Relaxed crystal structures

Ti4TlAlC2 (P-6m2), relaxed in r2SCAN:
{"group": "P-6m2", "cell": {"a": 3.111, "c": 13.906}, "sites": [["Ti", "2g", 0, 0, 0.3373], ["Ti", "2h", "1/3", "2/3", 0.1761], ["Tl", "1a", 0, 0, 0], ["Al", "1d", "1/3", "2/3", 0.5], ["C", "2i", "2/3", "1/3", 0.2549]]}
